Relaxed point defects in GeSi3 (Pmma)

Each is one defect in a periodic cell, named by the atoms that it adds and removes. Nearby atoms may have rearranged, and its site needn't be the most stable one. Unless it was free, the lattice is the bulk crystal's, which may come from another functional.

One interstitial Si atom (Ge32Si97, charge -2), loosely relaxed in r2SCAN+rVV10:
129
Lattice="7.76 -7.7562 0 -7.76 -7.7562 0 0 0 -21.9543" pbc="T T T"
Ge 0.927 -11.613 -21.259
Ge -6.834 -7.778 -21.256
Ge -2.878 -7.78 -21.259
Ge -2.873 -3.856 -21.253
Ge -2.884 -11.624 -21.238
Ge 0.942 -7.766 -21.236
Ge 4.873 -7.764 -21.237
Ge 0.943 -3.87 -21.233
Ge 0.894 -13.572 -19.792
Ge -2.833 -5.821 -19.792
Ge 0.946 -5.819 -19.785
Ge 4.877 -5.816 -19.787
Ge -2.919 -9.7 -19.749
Ge 0.983 -9.692 -19.749
Ge 4.84 -9.688 -19.748
Ge 0.982 -1.943 -19.748
Si 2.912 -12.307 -19.008
Si -4.852 -7.073 -19.004
Si -0.968 -9.696 -18.369
Si 2.912 -5.815 -18.393
Si -0.969 -1.939 -18.368
Si -0.976 -13.572 -18.324
Si -4.848 -9.758 -18.33
Si 2.911 -9.63 -18.329
Si -0.963 -5.816 -18.323
Si -0.97 -11.622 -17.012
Si -0.966 -7.768 -17.014
Si 6.79 -7.767 -17.014
Si 2.912 -7.692 -17.03
Si -0.967 -3.866 -17.012
Si 2.911 -3.939 -17.03
Si 2.913 -11.498 -16.896
Si -4.846 -7.89 -16.896
Si -2.913 -11.644 -15.667
Si 0.976 -7.745 -15.667
Si 4.847 -7.746 -15.666
Si 0.975 -3.888 -15.666
Si 0.947 -11.626 -15.63
Si -6.814 -7.765 -15.631
Si -2.881 -7.764 -15.63
Si -2.883 -3.87 -15.629
Si 0.962 -13.574 -14.305
Si -2.902 -9.71 -14.308
Si 0.966 -9.68 -14.31
Si 4.857 -9.68 -14.308
Si -2.9 -5.817 -14.303
Si 0.963 -5.817 -14.312
Si 4.86 -5.816 -14.313
Si 0.966 -1.953 -14.308
Si -0.97 -13.573 -12.963
Si -4.848 -9.693 -12.975
Si -0.968 -9.695 -12.968
Si 2.911 -9.697 -12.976
Si -4.849 -5.817 -12.975
Si -0.967 -5.817 -12.962
Si 2.912 -5.818 -12.978
Si -0.968 -1.939 -12.967
Si -0.966 -11.631 -11.628
Si 2.911 -11.635 -11.631
Si -4.849 -7.755 -11.631
Si -0.972 -7.759 -11.629
Si 2.911 -7.758 -11.633
Si 6.794 -7.758 -11.629
Si -0.971 -3.876 -11.628
Si 2.91 -3.877 -11.634
Si -2.909 -11.631 -10.286
Si 0.97 -11.637 -10.282
Si -6.79 -7.753 -10.283
Si -2.908 -7.754 -10.282
Si 0.969 -7.76 -10.285
Si 4.853 -7.759 -10.285
Si -2.908 -3.879 -10.284
Si 0.97 -3.875 -10.284
Si 0.968 -13.573 -8.946
Si -2.909 -9.692 -8.945
Si 0.968 -9.699 -8.945
Si 4.851 -9.698 -8.944
Si -2.908 -5.816 -8.947
Si 0.964 -5.818 -8.949
Si 4.855 -5.817 -8.949
Si 0.968 -1.935 -8.945
Si -0.97 -13.574 -7.599
Si -4.85 -9.694 -7.611
Si -0.97 -9.695 -7.599
Si 2.909 -9.698 -7.611
Si -4.85 -5.817 -7.627
Si -0.971 -5.817 -7.598
Si 2.909 -5.816 -7.616
Si -0.97 -1.94 -7.599
Si -0.969 -11.635 -6.252
Si 2.909 -11.644 -6.281
Si -0.972 -7.756 -6.251
Si 2.909 -7.755 -6.274
Si 6.791 -7.757 -6.252
Si -4.851 -7.747 -6.282
Si -0.973 -3.878 -6.25
Si 2.909 -3.879 -6.272
Si -2.921 -11.636 -4.915
Si 0.984 -11.641 -4.917
Si -6.776 -7.751 -4.918
Si 0.979 -7.755 -4.915
Si 4.839 -7.755 -4.916
Si -2.926 -7.749 -4.918
Si -2.927 -3.885 -4.916
Si 0.979 -3.88 -4.914
Si 0.97 -13.574 -3.573
Si -2.935 -9.688 -3.593
Si 0.99 -9.703 -3.591
Si 4.826 -9.702 -3.592
Si -2.916 -5.818 -3.571
Si 0.98 -5.818 -3.575
Si 4.834 -5.818 -3.576
Si 0.989 -1.932 -3.591
Ge -0.974 -9.696 -2.258
Ge -0.973 -1.943 -2.255
Ge -0.986 -13.576 -2.203
Ge -4.852 -9.696 -2.166
Ge 2.908 -9.697 -2.165
Ge -4.854 -5.817 -2.178
Ge -0.96 -5.818 -2.201
Ge 2.907 -5.817 -2.161
Ge -0.983 -11.611 -0.798
Ge -0.964 -7.783 -0.792
Ge 6.776 -7.784 -0.795
Ge -0.959 -3.856 -0.79
Ge 2.908 -11.638 -0.718
Ge -4.858 -7.754 -0.721
Ge 2.907 -7.756 -0.702
Ge 2.907 -3.878 -0.701

One interstitial Si atom (Ge32Si97, charge +1, atomic moments summing to 0.3 μB), relaxed in r2SCAN+rVV10:
129
Lattice="7.76 -7.7562 0 -7.76 -7.7562 0 0 0 -21.9543" pbc="T T T"
Ge 4.746 -7.756 -21.357
Ge -2.884 -11.604 -21.261
Ge 0.985 -11.616 -21.26
Si -6.724 -7.756 -21.276
Ge -2.885 -3.908 -21.262
Ge 0.985 -3.897 -21.26
Ge -2.911 -7.756 -21.243
Ge 0.951 -7.757 -21.226
Ge 1.038 -13.548 -19.791
Ge -2.893 -9.685 -19.785
Ge 0.983 -9.698 -19.78
Ge 4.822 -9.75 -19.773
Ge 6.752 -7.757 -19.761
Ge -2.892 -5.826 -19.785
Ge 0.983 -5.815 -19.781
Ge 4.822 -5.763 -19.773
Ge 1.038 -1.964 -19.791
Si -4.811 -9.695 -18.36
Si -0.955 -9.661 -18.384
Si 2.903 -9.695 -18.357
Si -0.954 -5.851 -18.384
Si -4.811 -5.816 -18.361
Si 2.903 -5.818 -18.357
Si -0.942 -13.465 -18.285
Si -0.942 -2.048 -18.284
Si 2.928 -11.634 -17.03
Si -0.946 -11.521 -16.989
Si -4.827 -7.755 -17.032
Si -0.953 -7.756 -17.04
Si 2.923 -7.757 -17.032
Si 6.807 -7.756 -17.005
Si -0.946 -3.992 -16.989
Si 2.928 -3.878 -17.031
Si -2.899 -11.622 -15.675
Si 1.001 -11.62 -15.668
Si -6.762 -7.757 -15.678
Si -2.888 -7.757 -15.686
Si 0.982 -7.756 -15.686
Si 4.857 -7.756 -15.682
Si -2.899 -3.89 -15.674
Si 1.002 -3.892 -15.668
Si 4.871 -9.7 -14.351
Si 4.872 -5.811 -14.351
Si 0.986 -13.566 -14.348
Si -2.897 -9.686 -14.339
Si 0.995 -9.685 -14.336
Si -2.898 -5.827 -14.34
Si 0.994 -5.826 -14.336
Si 0.985 -1.947 -14.347
Si -0.951 -13.573 -13.004
Si -4.836 -9.695 -12.999
Si -0.952 -9.694 -13.001
Si 2.935 -9.693 -12.997
Si -4.836 -5.818 -12.998
Si -0.953 -5.818 -13.001
Si 2.935 -5.818 -12.999
Si -0.953 -1.94 -13.004
Si -0.952 -11.634 -11.661
Si 2.927 -11.634 -11.659
Si -4.838 -7.757 -11.659
Si -0.953 -7.756 -11.66
Si 2.931 -7.755 -11.657
Si 6.808 -7.756 -11.666
Si -0.952 -3.878 -11.661
Si 2.927 -3.878 -11.658
Si -2.892 -11.635 -10.316
Si 0.986 -11.634 -10.315
Si -6.775 -7.756 -10.315
Si -2.895 -7.756 -10.319
Si 0.987 -7.756 -10.316
Si 4.87 -7.757 -10.32
Si -2.892 -3.876 -10.316
Si 0.986 -3.877 -10.315
Si 0.985 -13.574 -8.973
Si -2.897 -9.694 -8.977
Si 0.985 -9.695 -8.974
Si 4.867 -9.692 -8.976
Si -2.895 -5.817 -8.978
Si 0.986 -5.817 -8.974
Si 4.865 -5.82 -8.977
Si 0.987 -1.938 -8.972
Si -0.957 -13.574 -7.632
Si -4.834 -9.695 -7.628
Si -0.958 -9.693 -7.633
Si 2.927 -9.696 -7.632
Si -4.833 -5.814 -7.631
Si -0.956 -5.819 -7.633
Si 2.927 -5.819 -7.631
Si -0.955 -1.937 -7.631
Si -0.96 -11.635 -6.295
Si 2.925 -11.632 -6.288
Si -4.835 -7.754 -6.287
Si -0.954 -7.756 -6.286
Si 2.924 -7.758 -6.288
Si 6.808 -7.755 -6.287
Si -0.96 -3.877 -6.295
Si 2.925 -3.88 -6.29
Si 0.978 -11.635 -4.952
Si 0.978 -3.877 -4.952
Si -2.896 -11.631 -4.941
Si -6.773 -7.757 -4.936
Si -2.895 -7.757 -4.939
Si 0.985 -7.756 -4.937
Si 4.865 -7.755 -4.943
Si -2.894 -3.881 -4.94
Si 0.99 -13.567 -3.609
Si -2.894 -9.696 -3.599
Si 0.97 -9.703 -3.61
Si 4.861 -9.694 -3.608
Si -2.895 -5.817 -3.6
Si 0.97 -5.808 -3.61
Si 4.863 -5.817 -3.607
Si 0.989 -1.946 -3.608
Ge -0.952 -13.555 -2.226
Ge -4.835 -9.704 -2.211
Ge -0.959 -9.691 -2.199
Ge 2.913 -9.722 -2.229
Ge -4.835 -5.809 -2.211
Ge -0.959 -5.821 -2.2
Ge 2.914 -5.79 -2.229
Ge -0.953 -1.957 -2.227
Ge -0.95 -11.633 -0.756
Ge -4.833 -7.757 -0.773
Ge 2.799 -7.756 -0.832
Ge 6.837 -7.756 -0.791
Ge -0.95 -3.879 -0.756
Ge 2.929 -11.636 -0.746
Ge -0.975 -7.756 -0.741
Ge 2.929 -3.876 -0.746

One interstitial Si atom (Ge32Si97, charge -1, atomic moments summing to 0.3 μB), loosely relaxed in r2SCAN+rVV10:
129
Lattice="7.76 -7.7562 0 -7.76 -7.7562 0 0 0 -21.9543" pbc="T T T"
Ge 0.936 -11.601 -21.258
Ge -6.827 -7.791 -21.256
Ge -2.881 -7.792 -21.261
Ge -2.876 -3.843 -21.255
Ge -2.891 -11.63 -21.233
Ge 0.948 -7.762 -21.232
Ge 4.869 -7.758 -21.235
Ge 0.948 -3.876 -21.23
Ge 0.866 -13.574 -19.815
Ge -2.918 -9.706 -19.753
Ge 0.981 -9.686 -19.751
Ge 4.843 -9.68 -19.752
Ge -2.803 -5.82 -19.819
Ge 0.952 -5.82 -19.781
Ge 4.869 -5.817 -19.781
Ge 0.98 -1.951 -19.75
Si 2.913 -12.326 -19.035
Si -4.85 -7.059 -19.03
Si -0.969 -9.696 -18.369
Si 2.911 -5.816 -18.384
Si -0.969 -1.939 -18.368
Si -0.983 -13.573 -18.32
Si -4.848 -9.757 -18.329
Si 2.912 -9.629 -18.329
Si -0.956 -5.816 -18.32
Si -0.972 -11.622 -17.009
Si -0.965 -7.768 -17.011
Si 6.788 -7.768 -17.01
Si 2.911 -7.693 -17.023
Si -0.966 -3.866 -17.009
Si 2.91 -3.938 -17.023
Si 2.912 -11.506 -16.907
Si -4.848 -7.882 -16.904
Si -2.914 -11.643 -15.665
Si 0.975 -7.747 -15.665
Si 4.847 -7.747 -15.664
Si 0.975 -3.887 -15.663
Si 0.948 -11.628 -15.636
Si -6.813 -7.763 -15.636
Si -2.884 -7.763 -15.635
Si -2.886 -3.871 -15.636
Si 0.963 -13.574 -14.308
Si -2.905 -9.707 -14.311
Si 0.966 -9.683 -14.312
Si 4.856 -9.684 -14.311
Si -2.902 -5.817 -14.308
Si 0.963 -5.817 -14.313
Si 4.859 -5.816 -14.314
Si 0.966 -1.95 -14.311
Si -0.97 -13.573 -12.962
Si -4.849 -9.693 -12.975
Si -0.969 -9.695 -12.968
Si 2.911 -9.697 -12.975
Si -4.849 -5.817 -12.976
Si -0.969 -5.817 -12.963
Si 2.911 -5.818 -12.977
Si -0.969 -1.939 -12.967
Si -0.967 -11.631 -11.627
Si 2.91 -11.635 -11.632
Si -4.849 -7.755 -11.631
Si -0.973 -7.759 -11.628
Si 2.911 -7.758 -11.633
Si 6.794 -7.758 -11.628
Si -0.972 -3.876 -11.627
Si 2.91 -3.878 -11.634
Si -2.91 -11.632 -10.287
Si 0.97 -11.636 -10.285
Si -6.79 -7.754 -10.285
Si -2.909 -7.754 -10.283
Si 0.969 -7.759 -10.288
Si 4.852 -7.758 -10.287
Si -2.909 -3.879 -10.285
Si 0.97 -3.876 -10.286
Si 0.968 -13.573 -8.945
Si -2.91 -9.694 -8.944
Si 0.969 -9.698 -8.945
Si 4.85 -9.697 -8.944
Si -2.909 -5.816 -8.945
Si 0.966 -5.818 -8.949
Si 4.853 -5.817 -8.949
Si 0.969 -1.936 -8.945
Si -0.971 -13.574 -7.599
Si -4.851 -9.695 -7.606
Si -0.97 -9.695 -7.598
Si 2.909 -9.696 -7.606
Si -4.85 -5.817 -7.618
Si -0.97 -5.817 -7.598
Si 2.909 -5.817 -7.613
Si -0.97 -1.939 -7.599
Si -0.97 -11.634 -6.253
Si 2.909 -11.641 -6.276
Si -0.971 -7.756 -6.254
Si 2.909 -7.754 -6.27
Si 6.79 -7.757 -6.254
Si -4.851 -7.749 -6.277
Si -0.972 -3.878 -6.253
Si 2.909 -3.88 -6.269
Si -2.92 -11.635 -4.914
Si 0.98 -11.64 -4.919
Si -6.78 -7.75 -4.919
Si 0.977 -7.756 -4.915
Si 4.84 -7.756 -4.915
Si -2.922 -7.75 -4.919
Si -2.923 -3.884 -4.918
Si 0.978 -3.879 -4.915
Si 0.968 -13.573 -3.574
Si -2.929 -9.688 -3.588
Si 0.988 -9.703 -3.588
Si 4.831 -9.702 -3.588
Si -2.913 -5.818 -3.573
Si 0.98 -5.818 -3.575
Si 4.836 -5.818 -3.575
Si 0.986 -1.932 -3.589
Ge -0.984 -13.574 -2.197
Ge -4.852 -9.697 -2.167
Ge -0.97 -9.697 -2.242
Ge 2.909 -9.695 -2.166
Ge -4.853 -5.817 -2.181
Ge -0.96 -5.818 -2.196
Ge 2.908 -5.817 -2.161
Ge -0.971 -1.942 -2.242
Ge -0.985 -11.614 -0.782
Ge -0.959 -7.78 -0.781
Ge 6.775 -7.78 -0.783
Ge -0.956 -3.858 -0.78
Ge 2.91 -11.639 -0.721
Ge -4.856 -7.753 -0.722
Ge 2.907 -7.755 -0.703
Ge 2.907 -3.879 -0.702
